Relaxed surfaces of Hf2CuSi4 (Cmcm)

Miller indices refer to the conventional cell with roughly a = 3.7 Å, b = 32.5 Å, c = 3.7 Å. A slab's termination, or an adsorbate's site, needn't be the most stable one. Unless it was free, the lattice is the bulk crystal's, which may come from another functional.

A (171) slab (10 Cu, 20 Hf and 40 Si atoms), relaxed in r2SCAN:
70
Lattice="5.1731 0 0 1.272 18.5907 0 0 0 24.8088" pbc="T T F"
Si 1.973 3.333 7.396
Si 3.265 11.369 7.478
Cu 0.684 1.244 7.81
Cu 3.258 1.246 7.818
Si 3.273 6.229 7.837
Hf 4.483 8.777 7.849
Si 1.887 9.5 7.794
Si 0.617 6.246 7.854
Hf 4.559 3.8 8.005
Si 1.903 14.44 8.016
Si 4.588 14.45 7.978
Hf 5.829 17.02 8.032
Hf 5.828 12.018 8.134
Si 3.242 17.896 8.096
Si 4.564 1.816 9.72
Hf 1.95 7.531 9.934
Si 5.844 10.052 9.898
Hf 3.247 15.774 10.04
Si 0.668 5.025 10.088
Si 3.271 5.029 10.081
Cu 1.976 18.473 10.133
Cu 4.52 18.472 10.129
Hf 1.974 2.578 10.189
Si 1.942 13.268 10.226
Si 4.551 13.283 10.208
Hf 3.23 10.783 10.275
Si 4.534 8.126 10.358
Si 5.834 16.468 10.555
Si 1.978 0.569 12.056
Si 3.245 8.894 12.237
Si 0.686 3.763 12.335
Si 3.276 3.766 12.343
Hf 4.573 6.254 12.274
Hf 4.564 1.288 12.397
Hf 5.843 14.481 12.412
Cu 1.972 17.178 12.401
Cu 4.534 17.182 12.408
Hf 0.661 9.515 12.535
Si 1.958 12.003 12.466
Si 4.548 12.006 12.474
Si 1.988 6.875 12.572
Si 3.255 15.2 12.753
Si 5.845 17.892 14.254
Hf 2.004 4.986 14.534
Si 0.7 7.643 14.45
Si 0.683 2.486 14.6
Si 3.292 2.501 14.583
Hf 3.26 13.191 14.62
Si 1.962 10.74 14.727
Si 4.566 10.744 14.721
Cu 1.986 15.888 14.68
Cu 4.53 15.886 14.676
Hf 3.259 18.586 14.769
Si 4.563 5.717 14.911
Hf 3.284 8.238 14.875
Si 5.842 13.953 15.089
Hf 4.578 3.751 16.675
Si 3.264 16.464 16.713
Si 0.646 1.319 16.831
Si 3.331 1.329 16.792
Hf 5.848 11.969 16.804
Hf 5.85 17.339 16.776
Si 3.347 6.269 17.014
Hf 0.751 6.992 16.96
Si 1.961 9.54 16.972
Si 4.617 9.523 16.955
Cu 1.975 14.523 16.991
Cu 4.55 14.525 16.999
Si 1.969 4.4 17.33
Si 3.261 12.436 17.413

A (151) slab (10 Cu, 20 Hf and 40 Si atoms), relaxed in r2SCAN:
70
Lattice="5.1731 0 0 -1.3084 17.4778 0 0 0 26.9375" pbc="T T F"
Hf -0.654 10.497 7.695
Si 1.938 11.371 7.693
Si 1.965 5.108 7.918
Si 0.628 8.046 8.01
Si 3.273 8.025 7.992
Hf 4.551 5.656 8.451
Cu 0.68 3.097 8.576
Cu 3.256 3.097 8.581
Hf 4.554 0.362 9.14
Si 1.966 1.209 9.099
Si 0.599 12.435 9.288
Si -0.666 15.283 9.419
Si 1.971 15.315 9.43
Hf 3.198 12.888 9.825
Hf 1.972 9.62 9.895
Si -0.58 10.355 10.234
Si 4.56 3.907 10.398
Si 0.662 7.155 10.365
Si 3.273 7.156 10.364
Hf 1.974 4.735 10.77
Cu 3.239 2.053 11.045
Cu 0.706 2.058 11.05
Hf 0.657 16.861 11.328
Si 4.556 0.139 11.719
Si -0.651 14.424 11.79
Si 1.971 14.43 11.786
Si 3.239 11.249 11.935
Hf 0.672 11.981 12.164
Hf -0.629 8.657 12.361
Si 1.962 9.32 12.586
Si 0.684 6.19 12.75
Si 3.276 6.184 12.748
Si 1.98 2.993 12.867
Hf 4.566 3.752 13.127
Cu 0.695 1.08 13.464
Cu 3.267 1.086 13.474
Hf 3.261 15.892 13.811
Si 0.674 16.651 14.071
Si -0.622 13.46 14.19
Si 1.97 13.454 14.188
Si 0.691 10.324 14.352
Hf 3.283 10.987 14.576
Hf 1.981 7.663 14.774
Si -0.585 8.395 15.002
Si 3.304 5.22 15.147
Si 4.579 2.027 15.218
Si 0.682 5.214 15.151
Hf 1.996 2.783 15.609
Cu 0.722 0.113 15.892
Cu 3.256 0.108 15.887
Hf 0.679 14.909 16.168
Si 3.266 15.737 16.54
Si -0.619 12.489 16.574
Si 1.991 12.489 16.573
Si 3.233 9.289 16.703
Hf 0.682 10.024 17.043
Hf 4.628 6.756 17.112
Si 0.682 4.329 17.508
Si 3.32 4.361 17.519
Si 2.055 7.209 17.65
Si 1.996 0.957 17.839
Hf 4.581 1.804 17.797
Cu -0.603 16.547 18.357
Cu 1.973 16.547 18.362
Hf 3.275 13.988 18.487
Si -0.62 11.619 18.946
Si 2.025 11.598 18.927
Si 0.688 14.536 19.02
Si 0.715 8.273 19.245
Hf 3.308 9.147 19.242

A (111) slab (16 Cu, 32 Hf and 64 Si atoms), relaxed in r2SCAN:
112
Lattice="5.1731 0 0 2.5805 32.5779 0 0 0 25.3136" pbc="T T F"
Cu 1.975 24.43 7.632
Cu 4.482 24.429 7.637
Si 4.53 0.438 8.057
Si 3.217 16.639 8.054
Si 4.53 28.717 8.112
Si 7.102 28.673 8.133
Si 3.258 12.353 8.175
Si 5.864 12.453 8.165
Si 5.821 22.638 8.321
Hf 1.934 1.195 8.428
Hf 5.812 17.383 8.403
Si 3.225 26.288 8.385
Si 1.951 6.265 8.51
Hf 4.54 5.526 8.747
Hf 3.239 21.798 8.724
Si 4.531 9.602 8.816
Si 1.891 14.912 9.013
Hf 1.941 10.257 9.1
Hf 5.808 26.551 9.062
Si 5.77 31.38 9.087
Hf 3.186 30.711 9.313
Hf 4.48 14.405 9.367
Si 0.663 3.288 9.645
Si 1.953 19.504 9.612
Si 4.52 19.512 9.585
Si 3.241 3.277 9.669
Cu 3.25 7.81 9.848
Cu 0.658 7.809 9.859
Cu 1.942 24.057 10.029
Cu 4.546 24.056 10.034
Si 3.26 12.183 10.607
Si 5.808 12.182 10.589
Si 4.511 28.502 10.55
Si 7.131 28.496 10.568
Si 1.984 0.231 10.812
Hf 4.547 1.019 10.823
Si 5.873 16.458 10.788
Hf 3.256 17.279 10.808
Hf 5.829 21.566 11.045
Hf 1.954 5.31 11.188
Si 4.539 6.254 11.234
Si 3.243 22.438 11.216
Si 1.956 9.094 11.489
Si 5.832 25.474 11.487
Hf 3.242 26.277 11.523
Hf 4.541 9.979 11.633
Hf 1.959 14.209 11.909
Hf 5.834 30.502 11.887
Si 4.528 14.914 11.975
Si 3.23 31.211 11.956
Si 1.949 19.35 12.144
Si 4.54 19.355 12.145
Si 0.66 3.085 12.199
Si 3.255 3.084 12.2
Cu 1.935 23.811 12.624
Cu 4.558 23.809 12.622
Cu 0.682 7.535 12.69
Cu 3.232 7.537 12.691
Si 4.535 28.262 13.114
Si 7.13 28.261 13.115
Si 3.25 11.991 13.169
Si 5.841 11.996 13.17
Si 3.262 16.432 13.339
Si 4.56 0.135 13.358
Hf 1.956 0.844 13.426
Hf 5.831 17.137 13.405
Hf 3.249 21.367 13.68
Hf 4.548 5.069 13.79
Si 1.958 5.872 13.827
Si 5.834 22.251 13.825
Si 4.547 8.908 14.098
Si 3.251 25.092 14.08
Hf 5.836 26.036 14.125
Hf 1.961 9.78 14.268
Hf 4.534 14.067 14.506
Si 1.917 14.888 14.526
Hf 3.243 30.327 14.491
Si 5.806 31.114 14.501
Si 0.659 2.85 14.745
Si 1.982 19.163 14.725
Si 4.53 19.163 14.706
Si 3.279 2.844 14.763
Cu 0.675 7.289 15.284
Cu 3.244 7.289 15.279
Cu 1.959 23.537 15.454
Cu 4.54 23.536 15.465
Si 4.549 28.069 15.644
Si 3.27 11.834 15.728
Si 5.837 11.842 15.702
Si 7.127 28.058 15.669
Hf 3.31 16.941 15.946
Hf 4.604 0.635 16.001
Hf 5.849 21.089 16.214
Si 4.601 32.544 16.227
Hf 1.982 4.794 16.251
Si 5.899 16.433 16.3
Si 3.259 21.744 16.498
Hf 4.551 9.548 16.589
Hf 3.25 25.82 16.567
Si 5.839 25.081 16.804
Si 4.565 5.058 16.928
Hf 1.978 13.963 16.911
Hf 5.856 30.151 16.886
Si 1.969 8.708 16.992
Si 1.926 18.893 17.149
Si 4.532 18.993 17.138
Si 3.26 2.628 17.201
Si 0.688 2.672 17.18
Si 4.573 14.707 17.259
Si 3.26 30.908 17.257
Cu 0.642 6.916 17.682
Cu 3.308 6.917 17.676

A (131) slab (10 Cu, 20 Hf and 40 Si atoms), relaxed in r2SCAN:
70
Lattice="5.1731 0 0 1.2842 16.6946 0 0 0 27.1434" pbc="T T F"
Si 4.539 8.627 7.468
Si 0.598 2.546 7.834
Si 3.235 2.482 7.814
Si 3.259 16.136 7.932
Hf 1.95 9.304 7.951
Hf 4.538 0.217 8.401
Cu 0.628 6.77 8.401
Cu 3.28 6.769 8.401
Si 1.886 14.387 8.725
Si 4.543 4.777 8.823
Hf 4.485 13.692 8.939
Hf 1.957 4.259 9.335
Si 3.252 11.239 9.465
Si 5.818 11.25 9.46
Si 1.954 7.85 10.07
Si 0.665 1.89 10.179
Si 3.252 1.897 10.176
Hf 4.542 8.834 10.293
Si 5.843 15.451 10.618
Hf 3.229 16.233 10.813
Cu 0.617 6.143 10.977
Cu 3.294 6.154 10.986
Hf 1.954 13.012 11.284
Si 4.534 13.711 11.529
Hf 4.55 3.648 11.831
Si 1.961 4.424 11.989
Si 3.244 10.606 11.978
Si 5.847 10.602 11.98
Si 4.547 7.372 12.589
Si 0.671 1.282 12.652
Si 3.252 1.291 12.66
Hf 1.959 8.237 12.796
Si 3.238 14.913 13.161
Hf 5.821 15.628 13.332
Cu 0.679 5.646 13.572
Cu 3.246 5.639 13.572
Hf 4.561 12.351 13.812
Si 1.971 13.066 13.983
Hf 1.967 3.047 14.348
Si 3.254 10.002 14.492
Si 5.846 9.994 14.483
Si 4.551 3.912 14.555
Si 0.682 0.679 15.165
Si 3.252 0.682 15.164
Si 1.964 6.861 15.154
Hf 4.549 7.636 15.312
Si 5.849 14.268 15.614
Hf 3.256 14.967 15.859
Cu 0.631 5.13 16.158
Cu 3.309 5.142 16.166
Hf 1.981 11.747 16.33
Si 4.539 12.529 16.525
Hf 4.556 2.45 16.851
Si 3.26 9.395 16.964
Si 5.846 9.388 16.967
Si 1.971 3.435 17.073
Si 0.673 0.046 17.678
Si 3.28 0.034 17.683
Hf 1.968 7.026 17.808
Hf 5.897 14.287 18.204
Si 4.555 6.508 18.32
Si 3.323 13.593 18.419
Cu 0.645 4.516 18.742
Cu 3.297 4.514 18.742
Hf 4.56 11.068 18.742
Hf 1.976 1.981 19.192
Si 1.95 11.843 19.211
Si 3.327 8.738 19.31
Si 0.69 8.802 19.329
Si 4.56 2.657 19.675

A (121) slab (16 Cu, 32 Hf and 64 Si atoms), relaxed in r2SCAN:
112
Lattice="5.1731 0 0 -0.0121 32.8845 0 0 0 25.0885" pbc="T T F"
Si 1.927 14.949 7.839
Si 0.65 22.273 7.802
Si 1.961 28.226 7.864
Si 4.565 28.327 7.858
Hf 4.506 14.104 8.024
Hf 3.24 21.462 8.016
Si 1.922 32.515 8.008
Cu 0.68 7.398 8.085
Cu 3.224 7.394 8.085
Si 3.231 25.505 8.342
Hf 4.527 0.346 8.4
Si 4.541 5.555 8.653
Hf 0.641 26.085 8.66
Si 0.633 11.782 8.807
Si 3.24 11.759 8.781
Si 4.521 19.118 8.838
Si 1.932 19.147 8.863
Si 0.595 30.742 8.874
Hf 1.955 4.734 8.989
Si 1.956 9.106 9.057
Si 0.593 16.286 9.22
Hf 3.184 30.197 9.179
Cu 1.956 23.65 9.274
Cu 4.523 23.648 9.288
Hf 3.187 16.842 9.649
Si 0.67 2.381 9.734
Si 3.233 2.392 9.71
Hf 4.539 9.518 9.678
Si 1.962 27.908 10.284
Si 4.507 27.909 10.266
Cu 0.664 6.914 10.448
Cu 3.258 6.916 10.449
Hf 1.956 13.689 10.371
Hf 0.645 21.067 10.38
Si 3.233 21.99 10.54
Si 4.575 14.454 10.56
Si 4.574 32.163 10.727
Hf 1.969 0.088 10.794
Si 0.656 24.799 10.999
Hf 3.242 25.642 11.178
Hf 4.546 4.354 11.292
Si 0.652 11.377 11.271
Si 3.257 11.379 11.261
Si 1.978 18.777 11.298
Si 4.506 18.769 11.292
Si 1.96 5.212 11.516
Hf 0.661 29.845 11.709
Si 3.231 30.54 11.817
Si 4.55 8.222 11.994
Hf 1.962 9.039 12.045
Si 3.247 15.701 12.061
Hf 0.678 16.438 12.096
Cu 1.928 23.141 12.085
Cu 4.558 23.135 12.079
Si 0.666 2.072 12.253
Si 3.257 2.075 12.254
Si 1.953 27.555 12.835
Si 4.543 27.557 12.835
Cu 0.651 6.495 13.009
Cu 3.282 6.488 13.004
Hf 4.532 13.192 12.993
Si 1.963 13.929 13.028
Hf 3.248 20.59 13.044
Si 0.66 21.408 13.095
Si 1.966 31.974 13.272
Hf 4.537 32.669 13.379
Si 3.249 24.418 13.572
Si 0.704 10.86 13.797
Si 3.232 10.853 13.79
Si 1.953 18.25 13.827
Si 4.558 18.253 13.818
Hf 0.664 25.276 13.796
Hf 1.967 3.988 13.91
Si 4.554 4.83 14.09
Hf 3.24 29.542 14.295
Si 0.624 30.351 14.361
Si 1.976 7.639 14.548
Si 0.634 15.175 14.529
Cu 1.952 22.713 14.64
Cu 4.545 22.715 14.64
Hf 4.565 8.562 14.708
Hf 3.254 15.94 14.718
Si 0.702 1.72 14.822
Si 3.248 1.721 14.804
Hf 2.023 12.788 15.44
Hf 0.671 20.112 15.41
Si 1.976 27.237 15.379
Si 4.539 27.248 15.354
Cu 0.687 5.982 15.801
Cu 3.253 5.98 15.814
Si 4.616 13.344 15.868
Hf 2.014 32.317 15.909
Si 3.254 20.523 16.032
Hf 3.255 24.896 16.1
Si 3.277 10.482 16.225
Si 4.602 31.771 16.215
Si 0.688 10.511 16.25
Si 4.577 17.847 16.281
Si 1.969 17.87 16.308
Hf 4.568 3.544 16.428
Si 0.669 24.074 16.435
Si 1.978 4.124 16.746
Hf 0.682 29.284 16.689
Cu 1.986 22.236 17.004
Cu 4.53 22.231 17.004
Hf 1.97 8.168 17.072
Hf 0.704 15.525 17.064
Si 3.276 29.999 17.081
Si 0.644 1.303 17.23
Si 3.249 1.404 17.225
Si 3.283 14.681 17.25
Si 4.56 7.357 17.287
